Relaxed crystal structures

Mg2NiSn (Fm-3m), relaxed in r2SCAN+rVV10:
{"group": "Fm-3m", "cell": {"a": 6.569}, "sites": [["Sn", "4a", 0, 0, 0], ["Ni", "4b", 0.5, 0.5, 0.5], ["Mg", "8c", 0.25, 0.25, 0.25]]}

LiScNiSn (F-43m), relaxed in r2SCAN+rVV10:
{"group": "F-43m", "cell": {"a": 6.268}, "sites": [["Sn", "4a", 0, 0, 0], ["Sc", "4b", 0.5, 0.5, 0.5], ["Ni", "4c", 0.25, 0.25, 0.25], ["Li", "4d", 0.75, 0.75, 0.75]]}

LiScPtSn (F-43m), relaxed in r2SCAN+rVV10:
{"group": "F-43m", "cell": {"a": 6.461}, "sites": [["Sn", "4a", 0, 0, 0], ["Sc", "4b", 0.5, 0.5, 0.5], ["Pt", "4c", 0.25, 0.25, 0.25], ["Li", "4d", 0.75, 0.75, 0.75]]}

LiTiCoSn (F-43m), relaxed in r2SCAN+rVV10:
{"group": "F-43m", "cell": {"a": 6.047}, "sites": [["Sn", "4a", 0, 0, 0], ["Ti", "4b", 0.5, 0.5, 0.5], ["Co", "4c", 0.25, 0.25, 0.25], ["Li", "4d", 0.75, 0.75, 0.75]]}

LiLuNiSn (F-43m), relaxed in r2SCAN+rVV10:
{"group": "F-43m", "cell": {"a": 6.393}, "sites": [["Sn", "4a", 0, 0, 0], ["Lu", "4b", 0.5, 0.5, 0.5], ["Ni", "4c", 0.25, 0.25, 0.25], ["Li", "4d", 0.75, 0.75, 0.75]]}

LiYNiSn (F-43m), relaxed in r2SCAN+rVV10:
{"group": "F-43m", "cell": {"a": 6.501}, "sites": [["Sn", "4a", 0, 0, 0], ["Y", "4b", 0.5, 0.5, 0.5], ["Ni", "4c", 0.25, 0.25, 0.25], ["Li", "4d", 0.75, 0.75, 0.75]]}

LiHfCoSn (F-43m), relaxed in r2SCAN+rVV10:
{"group": "F-43m", "cell": {"a": 6.203}, "sites": [["Sn", "4a", 0, 0, 0], ["Hf", "4b", 0.5, 0.5, 0.5], ["Co", "4c", 0.25, 0.25, 0.25], ["Li", "4d", 0.75, 0.75, 0.75]]}

LiYPdSn (F-43m), relaxed in r2SCAN+rVV10:
{"group": "F-43m", "cell": {"a": 6.689}, "sites": [["Sn", "4a", 0, 0, 0], ["Y", "4b", 0.5, 0.5, 0.5], ["Pd", "4c", 0.25, 0.25, 0.25], ["Li", "4d", 0.75, 0.75, 0.75]]}

LiLuPdSn (F-43m), relaxed in r2SCAN+rVV10:
{"group": "F-43m", "cell": {"a": 6.593}, "sites": [["Sn", "4a", 0, 0, 0], ["Lu", "4b", 0.5, 0.5, 0.5], ["Pd", "4c", 0.25, 0.25, 0.25], ["Li", "4d", 0.75, 0.75, 0.75]]}

NaYPdSn (F-43m), relaxed in r2SCAN:
{"group": "F-43m", "cell": {"a": 6.891}, "sites": [["Sn", "4a", 0, 0, 0], ["Y", "4b", 0.5, 0.5, 0.5], ["Pd", "4c", 0.25, 0.25, 0.25], ["Na", "4d", 0.75, 0.75, 0.75]]}

LiScPdSn (F-43m), relaxed in r2SCAN+rVV10:
{"group": "F-43m", "cell": {"a": 6.471}, "sites": [["Sn", "4a", 0, 0, 0], ["Sc", "4b", 0.5, 0.5, 0.5], ["Pd", "4c", 0.25, 0.25, 0.25], ["Li", "4d", 0.75, 0.75, 0.75]]}
